Relaxed structures from a DFT study of RuCp2 adsorbed on Ru(0001) precovered with 1.9 (Cp) per nm²

They can include metastable forms and reference structures, such as a clean host or a free molecule. Learned potentials proposed many of the starting structures, and made any amorphous part.

A slab (C25H25Ru101), relaxed in rev-vdW-DF2 with the first 50 atoms held:
151
Lattice="13.5531 0 0 -6.7765 11.7373 0 0 0 27.5" pbc="T T F"
Ru 0 1.565 6
Ru 2.711 1.565 6
Ru 5.421 1.565 6
Ru 8.132 1.565 6
Ru 10.842 1.565 6
Ru -1.355 3.912 6
Ru 1.355 3.912 6
Ru 4.066 3.912 6
Ru 6.777 3.912 6
Ru 9.487 3.912 6
Ru -2.711 6.26 6
Ru 0 6.26 6
Ru 2.711 6.26 6
Ru 5.421 6.26 6
Ru 8.132 6.26 6
Ru -4.066 8.607 6
Ru -1.355 8.607 6
Ru 1.355 8.607 6
Ru 4.066 8.607 6
Ru 6.776 8.607 6
Ru -5.421 10.955 6
Ru -2.711 10.955 6
Ru 0 10.955 6
Ru 2.711 10.955 6
Ru 5.421 10.955 6
Ru 1.355 0.782 8.138
Ru 4.066 0.782 8.138
Ru 6.777 0.782 8.138
Ru 9.487 0.782 8.138
Ru 12.198 0.782 8.138
Ru 0 3.13 8.138
Ru 2.711 3.13 8.138
Ru 5.421 3.13 8.138
Ru 8.132 3.13 8.138
Ru 10.843 3.13 8.138
Ru -1.355 5.477 8.138
Ru 1.355 5.477 8.138
Ru 4.066 5.477 8.138
Ru 6.777 5.477 8.138
Ru 9.487 5.477 8.138
Ru -2.711 7.825 8.138
Ru 0 7.825 8.138
Ru 2.711 7.825 8.138
Ru 5.421 7.825 8.138
Ru 8.132 7.825 8.138
Ru -4.066 10.172 8.138
Ru -1.355 10.172 8.138
Ru 1.355 10.172 8.138
Ru 4.066 10.172 8.138
Ru 6.777 10.172 8.138
Ru -0.003 1.564 10.246
Ru 2.7 1.565 10.271
Ru 5.425 1.565 10.263
Ru 8.126 1.569 10.264
Ru 10.843 1.573 10.271
Ru -1.35 3.915 10.268
Ru 1.358 3.916 10.288
Ru 4.061 3.91 10.284
Ru 6.775 3.912 10.298
Ru 9.483 3.906 10.268
Ru -2.712 6.262 10.266
Ru 0.005 6.259 10.291
Ru 2.709 6.255 10.263
Ru 5.42 6.252 10.274
Ru 8.126 6.251 10.268
Ru -4.074 8.61 10.277
Ru -1.351 8.612 10.282
Ru 1.354 8.603 10.257
Ru 4.068 8.607 10.279
Ru 6.77 8.611 10.262
Ru -5.423 10.957 10.264
Ru -2.716 10.95 10.297
Ru -0.007 10.959 10.254
Ru 2.713 10.959 10.285
Ru 5.422 10.957 10.271
Ru 1.302 0.784 12.314
Ru 6.797 0.778 12.309
Ru 9.493 0.768 12.314
Ru 12.213 0.793 12.322
Ru 0.009 3.111 12.323
Ru -1.317 5.455 12.323
Ru 1.354 5.463 12.336
Ru 4.038 5.498 12.33
Ru 6.744 5.464 12.322
Ru 9.495 5.475 12.345
Ru -2.712 7.829 12.318
Ru 2.715 7.794 12.323
Ru -4.081 10.194 12.316
Ru 1.351 10.173 12.349
Ru 4.052 10.209 12.319
Ru 4.032 0.791 12.357
Ru 2.684 3.141 12.368
Ru 5.427 3.136 12.36
Ru 8.145 3.129 12.443
Ru 10.871 3.119 12.396
Ru -0.004 7.797 12.419
Ru 5.397 7.833 12.365
Ru 8.133 7.836 12.375
Ru -1.379 10.178 12.42
Ru 6.773 10.191 12.435
H 3.965 0.915 14.265
C 3.984 2.075 14.297
C 10.408 2.822 14.534
C 8.397 4.048 14.515
C 10.739 4.22 14.471
C 9.509 5.02 14.458
C 6.912 7.448 14.453
C -0.655 8.151 14.516
C 5.67 8.209 14.485
C 8.041 8.353 14.503
C 0.746 8.486 14.489
C -1.417 9.422 14.51
C 6.057 9.631 14.539
C 7.488 9.722 14.55
C 0.902 9.948 14.469
C -0.462 10.504 14.483
C 8.936 2.715 14.552
H 1.777 2.44 14.77
H 6.186 2.45 14.759
C 2.804 2.797 14.818
C 5.158 2.803 14.818
H -1.847 4.62 14.789
H 6.968 6.404 14.769
H 7.424 4.306 14.931
H 1.531 7.819 14.853
H 5.396 10.408 14.927
H -0.678 11.504 14.872
H 8.427 1.861 15.001
H 11.061 2.059 14.957
H 9.46 5.952 15.028
H -1.041 7.239 14.975
H 4.784 7.835 15.004
H -4.567 8.095 14.984
H -2.41 9.509 14.957
H 1.71 10.43 15.028
H -5.513 10.57 14.957
C 3.264 3.944 15.554
C 4.69 3.95 15.555
H 2.619 4.703 15.991
H 5.321 4.713 16.006
Ru 3.99 2.139 16.552
H -2.32 10.989 16.927
H 1.98 0.208 17.488
C 4.231 0.162 17.477
C 2.923 0.668 17.775
H 6.275 0.963 17.977
C 5.194 1.069 18.029
C 3.075 1.886 18.515
C 4.48 2.135 18.67
H 2.269 2.508 18.894
H 4.925 2.979 19.19

A slab (C25H25Ru101), relaxed in rev-vdW-DF2 with the first 50 atoms held:
151
Lattice="13.5531 0 0 -6.7765 11.7373 0 0 0 27.5" pbc="T T F"
Ru 0 1.565 6
Ru 2.711 1.565 6
Ru 5.421 1.565 6
Ru 8.132 1.565 6
Ru 10.842 1.565 6
Ru -1.355 3.912 6
Ru 1.355 3.912 6
Ru 4.066 3.912 6
Ru 6.777 3.912 6
Ru 9.487 3.912 6
Ru -2.711 6.26 6
Ru 0 6.26 6
Ru 2.711 6.26 6
Ru 5.421 6.26 6
Ru 8.132 6.26 6
Ru -4.066 8.607 6
Ru -1.355 8.607 6
Ru 1.355 8.607 6
Ru 4.066 8.607 6
Ru 6.776 8.607 6
Ru -5.421 10.955 6
Ru -2.711 10.955 6
Ru 0 10.955 6
Ru 2.711 10.955 6
Ru 5.421 10.955 6
Ru 1.355 0.782 8.138
Ru 4.066 0.782 8.138
Ru 6.777 0.782 8.138
Ru 9.487 0.782 8.138
Ru 12.198 0.782 8.138
Ru 0 3.13 8.138
Ru 2.711 3.13 8.138
Ru 5.421 3.13 8.138
Ru 8.132 3.13 8.138
Ru 10.843 3.13 8.138
Ru -1.355 5.477 8.138
Ru 1.355 5.477 8.138
Ru 4.066 5.477 8.138
Ru 6.777 5.477 8.138
Ru 9.487 5.477 8.138
Ru -2.711 7.825 8.138
Ru 0 7.825 8.138
Ru 2.711 7.825 8.138
Ru 5.421 7.825 8.138
Ru 8.132 7.825 8.138
Ru -4.066 10.172 8.138
Ru -1.355 10.172 8.138
Ru 1.355 10.172 8.138
Ru 4.066 10.172 8.138
Ru 6.777 10.172 8.138
Ru -1.361 8.608 10.248
Ru -5.42 10.968 10.249
Ru 0.003 1.577 10.263
Ru 2.702 1.57 10.269
Ru 5.432 1.563 10.275
Ru 8.132 1.566 10.253
Ru 10.84 1.575 10.27
Ru -1.354 3.904 10.26
Ru 1.363 3.919 10.287
Ru 4.072 3.91 10.281
Ru 6.772 3.916 10.288
Ru 9.482 3.912 10.265
Ru -2.716 6.255 10.265
Ru 0.01 6.257 10.276
Ru 2.712 6.258 10.285
Ru 5.424 6.258 10.275
Ru 8.124 6.26 10.291
Ru -4.076 8.615 10.275
Ru 1.357 8.609 10.265
Ru 4.069 8.609 10.276
Ru 6.775 8.608 10.262
Ru -2.705 10.951 10.297
Ru 0.003 10.952 10.267
Ru 2.712 10.953 10.283
Ru 5.42 10.955 10.285
Ru 1.328 0.784 12.315
Ru 4.066 0.796 12.344
Ru 6.834 0.789 12.312
Ru 9.491 0.794 12.321
Ru 12.182 0.766 12.308
Ru 8.131 3.115 12.325
Ru -1.368 5.48 12.33
Ru 1.403 5.487 12.326
Ru 4.069 5.505 12.335
Ru 6.783 5.458 12.334
Ru 9.453 5.46 12.319
Ru -2.717 7.81 12.306
Ru 2.741 7.806 12.329
Ru 5.401 7.805 12.33
Ru 4.07 10.192 12.324
Ru -0.011 3.119 12.41
Ru 2.712 3.139 12.36
Ru 5.456 3.135 12.369
Ru 10.823 3.123 12.421
Ru 0.02 7.827 12.362
Ru 8.129 7.794 12.432
Ru -4.075 10.168 12.365
Ru -1.337 10.175 12.373
Ru 1.397 10.185 12.438
Ru 6.765 10.182 12.382
H 4.028 0.942 14.269
C 4.116 2.089 14.298
C -1.454 5.123 14.449
C -0.957 8.844 14.427
C 11.44 2.848 14.549
C -0.635 2.896 14.535
C 10.957 4.198 14.494
C -0.25 4.285 14.467
C 0.35 8.205 14.473
C -4.777 8.297 14.525
C 7.341 8.277 14.526
C 1.347 9.293 14.524
C -4.325 9.705 14.474
C 6.851 9.668 14.498
C -0.797 10.29 14.483
C -5.534 10.523 14.452
C 0.656 10.551 14.535
H 1.936 2.607 14.732
H -1.87 8.336 14.749
H 6.337 2.333 14.789
C 5.33 2.746 14.82
C 2.982 2.903 14.782
H 9.964 4.499 14.838
H 0.718 4.667 14.802
H -5.543 11.568 14.779
H 6.745 7.453 14.92
H 2.352 9.15 14.925
H 10.883 2.018 14.984
H -0.043 2.125 15.034
H -1.484 6.071 14.992
H 0.514 7.257 14.99
H -4.17 7.494 14.95
H -3.435 10.037 15.013
H 5.917 9.969 14.975
H -1.507 10.934 15.009
H 1.075 11.468 14.952
C 4.934 3.94 15.52
C 3.511 4.037 15.497
H 5.619 4.668 15.947
H 2.923 4.854 15.909
Ru 4.076 2.216 16.556
H -3.498 11.153 17.059
H 5.856 0.099 17.573
C 3.615 0.319 17.564
C 4.975 0.68 17.839
H 1.681 1.377 18.031
C 2.767 1.356 18.077
C 4.97 1.938 18.526
C 3.604 2.357 18.671
H 5.845 2.478 18.878
H 3.264 3.27 19.153

A slab (C25H25Ru101), relaxed in rev-vdW-DF2 with the first 50 atoms held:
151
Lattice="13.5531 0 0 -6.7765 11.7373 0 0 0 27.5" pbc="T T F"
Ru 0 1.565 6
Ru 2.711 1.565 6
Ru 5.421 1.565 6
Ru 8.132 1.565 6
Ru 10.842 1.565 6
Ru -1.355 3.912 6
Ru 1.355 3.912 6
Ru 4.066 3.912 6
Ru 6.777 3.912 6
Ru 9.487 3.912 6
Ru -2.711 6.26 6
Ru 0 6.26 6
Ru 2.711 6.26 6
Ru 5.421 6.26 6
Ru 8.132 6.26 6
Ru -4.066 8.607 6
Ru -1.355 8.607 6
Ru 1.355 8.607 6
Ru 4.066 8.607 6
Ru 6.776 8.607 6
Ru -5.421 10.955 6
Ru -2.711 10.955 6
Ru 0 10.955 6
Ru 2.711 10.955 6
Ru 5.421 10.955 6
Ru 1.355 0.782 8.138
Ru 4.066 0.782 8.138
Ru 6.777 0.782 8.138
Ru 9.487 0.782 8.138
Ru 12.198 0.782 8.138
Ru 0 3.13 8.138
Ru 2.711 3.13 8.138
Ru 5.421 3.13 8.138
Ru 8.132 3.13 8.138
Ru 10.843 3.13 8.138
Ru -1.355 5.477 8.138
Ru 1.355 5.477 8.138
Ru 4.066 5.477 8.138
Ru 6.777 5.477 8.138
Ru 9.487 5.477 8.138
Ru -2.711 7.825 8.138
Ru 0 7.825 8.138
Ru 2.711 7.825 8.138
Ru 5.421 7.825 8.138
Ru 8.132 7.825 8.138
Ru -4.066 10.172 8.138
Ru -1.355 10.172 8.138
Ru 1.355 10.172 8.138
Ru 4.066 10.172 8.138
Ru 6.777 10.172 8.138
Ru -0.008 1.565 10.279
Ru 2.71 1.56 10.264
Ru 5.422 1.558 10.273
Ru 8.135 1.564 10.282
Ru 10.834 1.562 10.284
Ru -1.361 3.912 10.276
Ru 1.348 3.917 10.267
Ru 4.059 3.908 10.274
Ru 6.776 3.908 10.283
Ru 9.487 3.913 10.254
Ru -2.716 6.257 10.261
Ru -0.005 6.26 10.266
Ru 2.712 6.264 10.266
Ru 5.426 6.262 10.281
Ru 8.134 6.253 10.252
Ru -4.061 8.608 10.286
Ru -1.348 8.601 10.276
Ru 1.359 8.612 10.28
Ru 4.069 8.611 10.307
Ru 6.772 8.606 10.257
Ru -5.421 10.961 10.281
Ru -2.704 10.956 10.272
Ru -0.003 10.952 10.256
Ru 2.712 10.96 10.277
Ru 5.416 10.951 10.269
Ru 6.755 0.792 12.315
Ru 12.218 0.787 12.318
Ru -0.055 3.108 12.316
Ru 5.457 3.107 12.314
Ru 8.137 3.122 12.327
Ru 10.824 3.14 12.325
Ru 9.492 5.435 12.322
Ru 4.058 5.476 12.319
Ru -2.721 7.837 12.317
Ru 2.71 7.804 12.31
Ru 8.132 7.823 12.347
Ru -4.04 10.146 12.316
Ru -1.361 10.17 12.322
Ru 1.337 10.193 12.349
Ru 6.774 10.182 12.316
Ru 1.352 0.759 12.381
Ru 4.084 0.766 12.441
Ru 9.486 0.818 12.369
Ru 2.731 3.126 12.363
Ru 6.777 5.446 12.402
Ru -1.373 5.465 12.432
Ru 1.344 5.464 12.363
Ru -0.005 7.831 12.396
Ru 5.404 7.819 12.438
Ru 4.061 10.181 12.372
C 1.719 2.164 14.449
C 1.839 0.718 14.503
C 4.008 1.65 14.544
C 3.042 2.765 14.485
C -0.592 5.199 14.527
C 0.836 5.581 14.47
C 6.226 5.768 14.509
C 7.609 6.173 14.468
C -1.393 6.389 14.539
C 0.859 7.045 14.47
C 5.406 7.002 14.521
C -0.49 7.555 14.521
C 7.696 7.637 14.468
C 6.307 8.13 14.5
C 3.282 0.415 14.552
C 8.543 0.086 14.777
C 9.896 0.61 14.819
H 0.813 2.69 14.756
H 8.43 5.533 14.802
H 1.732 7.604 14.816
C 3.249 9.997 14.769
C 1.839 10.374 14.771
C 4.036 11.219 14.816
H 7.631 0.676 14.852
H 5.016 1.769 14.944
H -0.937 4.249 14.939
H -2.404 6.437 14.945
H 3.633 8.989 14.887
H 6.059 9.11 14.914
H 0.989 9.704 14.88
H 5.116 11.292 14.921
H 1.103 0.095 15.017
H 10.175 1.652 14.95
H 3.241 3.716 14.985
H 5.893 4.839 14.975
H 1.584 5.026 15.044
H 4.42 7.02 14.992
H 8.487 8.151 15.021
H -0.775 8.504 14.979
H -3.103 11.216 14.952
Ru 2.773 11.104 16.614
H 7.543 0.487 18.443
H 3.691 8.953 18.384
H 1.043 9.525 18.38
C 3.253 9.948 18.401
C 1.852 10.251 18.402
C 3.976 11.188 18.433
H 5.057 11.297 18.447
C 1.706 11.678 18.429
C 9.797 0.518 18.45
H 10.027 1.581 18.475

A slab (C25H25Ru101), relaxed in rev-vdW-DF2 with the first 50 atoms held:
151
Lattice="13.5531 0 0 -6.7765 11.7373 0 0 0 27.5" pbc="T T F"
Ru 0 1.565 6
Ru 2.711 1.565 6
Ru 5.421 1.565 6
Ru 8.132 1.565 6
Ru 10.842 1.565 6
Ru -1.355 3.912 6
Ru 1.355 3.912 6
Ru 4.066 3.912 6
Ru 6.777 3.912 6
Ru 9.487 3.912 6
Ru -2.711 6.26 6
Ru 0 6.26 6
Ru 2.711 6.26 6
Ru 5.421 6.26 6
Ru 8.132 6.26 6
Ru -4.066 8.607 6
Ru -1.355 8.607 6
Ru 1.355 8.607 6
Ru 4.066 8.607 6
Ru 6.776 8.607 6
Ru -5.421 10.955 6
Ru -2.711 10.955 6
Ru 0 10.955 6
Ru 2.711 10.955 6
Ru 5.421 10.955 6
Ru 1.355 0.782 8.138
Ru 4.066 0.782 8.138
Ru 6.777 0.782 8.138
Ru 9.487 0.782 8.138
Ru 12.198 0.782 8.138
Ru 0 3.13 8.138
Ru 2.711 3.13 8.138
Ru 5.421 3.13 8.138
Ru 8.132 3.13 8.138
Ru 10.843 3.13 8.138
Ru -1.355 5.477 8.138
Ru 1.355 5.477 8.138
Ru 4.066 5.477 8.138
Ru 6.777 5.477 8.138
Ru 9.487 5.477 8.138
Ru -2.711 7.825 8.138
Ru 0 7.825 8.138
Ru 2.711 7.825 8.138
Ru 5.421 7.825 8.138
Ru 8.132 7.825 8.138
Ru -4.066 10.172 8.138
Ru -1.355 10.172 8.138
Ru 1.355 10.172 8.138
Ru 4.066 10.172 8.138
Ru 6.777 10.172 8.138
Ru -5.429 10.956 10.242
Ru -0.003 1.566 10.278
Ru 2.714 1.559 10.269
Ru 5.418 1.569 10.293
Ru 8.136 1.571 10.284
Ru 10.845 1.566 10.292
Ru -1.359 3.919 10.261
Ru 1.367 3.908 10.251
Ru 4.075 3.915 10.262
Ru 6.774 3.918 10.265
Ru 9.492 3.915 10.259
Ru -2.708 6.26 10.282
Ru 0.007 6.262 10.268
Ru 2.711 6.266 10.277
Ru 5.413 6.264 10.262
Ru 8.127 6.255 10.262
Ru -4.07 8.608 10.278
Ru -1.35 8.608 10.281
Ru 1.357 8.604 10.289
Ru 4.057 8.614 10.287
Ru 6.771 8.61 10.265
Ru -2.706 10.96 10.263
Ru -0.002 10.957 10.27
Ru 2.709 10.958 10.281
Ru 5.414 10.957 10.279
Ru 12.197 0.763 12.326
Ru -0.011 3.132 12.349
Ru 2.759 3.148 12.315
Ru 8.141 3.146 12.304
Ru 10.835 3.138 12.316
Ru 5.412 3.158 12.326
Ru 4.064 5.467 12.325
Ru -2.678 7.836 12.308
Ru -0.019 7.839 12.329
Ru 2.743 7.822 12.334
Ru 5.375 7.841 12.331
Ru 8.124 7.827 12.334
Ru -1.357 10.142 12.314
Ru 4.1 10.161 12.336
Ru 6.736 10.181 12.329
Ru 1.357 0.771 12.36
Ru 4.092 0.788 12.44
Ru 6.798 0.811 12.354
Ru 9.521 0.791 12.374
Ru -1.361 5.487 12.433
Ru 1.374 5.482 12.372
Ru 6.746 5.468 12.398
Ru 9.464 5.485 12.421
Ru 1.358 10.145 12.366
Ru -4.055 10.164 12.367
C 7.965 0.172 14.29
H 7.003 0.81 14.269
C 1.02 4.145 14.44
C 8.155 7.408 14.446
C -4.96 10.986 14.433
C 1.872 0.708 14.47
C 3.304 1.064 14.531
C -0.297 3.529 14.467
C -1.275 4.634 14.51
C 8.708 5.104 14.54
C 7.237 5.221 14.533
C 0.889 5.588 14.491
C -0.557 5.881 14.522
C 9.261 6.431 14.494
C 6.918 6.621 14.464
C -3.62 10.444 14.482
C -2.693 11.594 14.521
H 1.932 3.628 14.748
H -5.853 10.433 14.743
C 9.213 0.788 14.798
H 9.454 1.848 14.755
H 5.958 7.038 14.781
H 0.351 9.831 14.768
C 1.188 10.528 14.82
H -2.265 4.509 14.949
H -3.309 6.689 14.895
H -0.951 6.806 14.945
H 1.122 1.274 15.027
H 3.664 2.005 14.95
H -0.49 2.583 14.978
H 9.212 4.246 14.988
H 6.582 4.468 14.973
H 1.628 6.223 14.983
H 8.213 8.34 15.013
H -3.376 9.489 14.952
H -1.693 11.52 14.954
C 2.415 10.317 15.542
C 3.17 11.526 15.532
H 2.73 9.37 15.974
H 4.161 11.666 15.957
Ru 8.041 0.154 16.54
H 5.532 1.661 16.871
C 6.34 1.206 17.441
H 7.838 2.877 17.622
C 7.56 1.848 17.836
H -1.187 10.85 17.788
C -0.405 11.594 17.923
C 8.345 0.896 18.566
C 0.834 11.4 18.619
H 9.322 1.077 19.006
H 1.155 10.485 19.108

A slab (C25H25Ru101), relaxed in rev-vdW-DF2 with the first 50 atoms held:
151
Lattice="13.5531 0 0 -6.7765 11.7373 0 0 0 27.5" pbc="T T F"
Ru 0 1.565 6
Ru 2.711 1.565 6
Ru 5.421 1.565 6
Ru 8.132 1.565 6
Ru 10.842 1.565 6
Ru -1.355 3.912 6
Ru 1.355 3.912 6
Ru 4.066 3.912 6
Ru 6.777 3.912 6
Ru 9.487 3.912 6
Ru -2.711 6.26 6
Ru 0 6.26 6
Ru 2.711 6.26 6
Ru 5.421 6.26 6
Ru 8.132 6.26 6
Ru -4.066 8.607 6
Ru -1.355 8.607 6
Ru 1.355 8.607 6
Ru 4.066 8.607 6
Ru 6.776 8.607 6
Ru -5.421 10.955 6
Ru -2.711 10.955 6
Ru 0 10.955 6
Ru 2.711 10.955 6
Ru 5.421 10.955 6
Ru 1.355 0.782 8.138
Ru 4.066 0.782 8.138
Ru 6.777 0.782 8.138
Ru 9.487 0.782 8.138
Ru 12.198 0.782 8.138
Ru 0 3.13 8.138
Ru 2.711 3.13 8.138
Ru 5.421 3.13 8.138
Ru 8.132 3.13 8.138
Ru 10.843 3.13 8.138
Ru -1.355 5.477 8.138
Ru 1.355 5.477 8.138
Ru 4.066 5.477 8.138
Ru 6.777 5.477 8.138
Ru 9.487 5.477 8.138
Ru -2.711 7.825 8.138
Ru 0 7.825 8.138
Ru 2.711 7.825 8.138
Ru 5.421 7.825 8.138
Ru 8.132 7.825 8.138
Ru -4.066 10.172 8.138
Ru -1.355 10.172 8.138
Ru 1.355 10.172 8.138
Ru 4.066 10.172 8.138
Ru 6.777 10.172 8.138
Ru 0.004 10.949 10.242
Ru -0.005 1.56 10.27
Ru 2.708 1.565 10.286
Ru 5.417 1.563 10.284
Ru 8.132 1.569 10.281
Ru 10.852 1.568 10.262
Ru -1.36 3.912 10.268
Ru 1.354 3.917 10.281
Ru 4.063 3.918 10.272
Ru 6.773 3.92 10.284
Ru 9.479 3.922 10.259
Ru -2.715 6.258 10.275
Ru -0.002 6.258 10.285
Ru 2.703 6.263 10.264
Ru 5.422 6.262 10.264
Ru 8.136 6.264 10.27
Ru -4.061 8.613 10.285
Ru -1.356 8.605 10.268
Ru 1.351 8.606 10.281
Ru 4.066 8.605 10.278
Ru 6.775 8.605 10.274
Ru -5.427 10.959 10.271
Ru -2.709 10.955 10.26
Ru 2.716 10.962 10.277
Ru 5.425 10.954 10.256
Ru 1.344 0.781 12.328
Ru 9.503 0.778 12.343
Ru 0.036 3.147 12.32
Ru 2.674 3.14 12.325
Ru 5.422 3.127 12.312
Ru 8.137 3.172 12.316
Ru -1.354 5.497 12.332
Ru 1.329 5.473 12.34
Ru 9.51 5.505 12.335
Ru -2.713 7.798 12.336
Ru 0.009 7.803 12.335
Ru 2.66 7.838 12.33
Ru 8.182 7.839 12.33
Ru 1.378 10.145 12.324
Ru -4.101 10.17 12.328
Ru 4.074 10.157 12.318
Ru 6.809 10.182 12.328
Ru 4.04 0.803 12.434
Ru 6.776 0.791 12.374
Ru 12.213 0.773 12.435
Ru 10.844 3.152 12.4
Ru 4.053 5.471 12.402
Ru 6.789 5.476 12.424
Ru 5.428 7.842 12.353
Ru -1.354 10.163 12.357
C -0.282 11.301 14.427
C 11.284 0.459 14.524
C 9.888 0.93 14.463
C 6.258 0.993 14.48
C 4.789 1.183 14.524
C 9.957 2.395 14.467
C 11.334 2.814 14.528
C 4.63 5.225 14.534
C 6.109 5.164 14.548
C 6.603 6.512 14.515
C 4.258 6.613 14.486
C 5.466 7.439 14.474
C -1.557 10.591 14.47
C -2.607 11.623 14.52
C 12.162 1.592 14.552
H 9.127 3.029 14.795
H 3.289 6.988 14.824
H 0.644 10.835 14.774
H 7.592 6.807 14.871
H 4.781 11.214 14.913
H -3.604 11.426 14.917
H 9.109 0.407 15.024
H -0.385 1.573 14.971
H 6.943 1.68 14.983
H 4.321 2.064 14.966
H -1.892 3.754 14.973
H 6.657 4.335 14.999
H 4.001 4.46 14.991
H 5.5 8.396 15
H -1.662 9.641 15
H 2.814 9.883 15.089
H 0.653 8.34 15.566
C 2.642 9.304 15.997
C 1.496 8.476 16.242
H 8.226 1.086 17.047
C 3.542 9.159 17.104
H 4.507 9.65 17.215
H -0.855 11.388 17.175
C 1.688 7.821 17.503
C 7.949 0.384 17.829
Ru 1.656 9.985 17.824
C -0.045 11.366 17.9
H 0.999 7.121 17.968
C 2.952 8.241 18.034
C 8.735 0.073 18.987
H 3.39 7.917 18.975
C -0.01 10.588 19.104
H 9.709 0.49 19.228
H -0.788 9.913 19.45
C 1.227 10.862 19.775
H 1.55 10.431 20.719
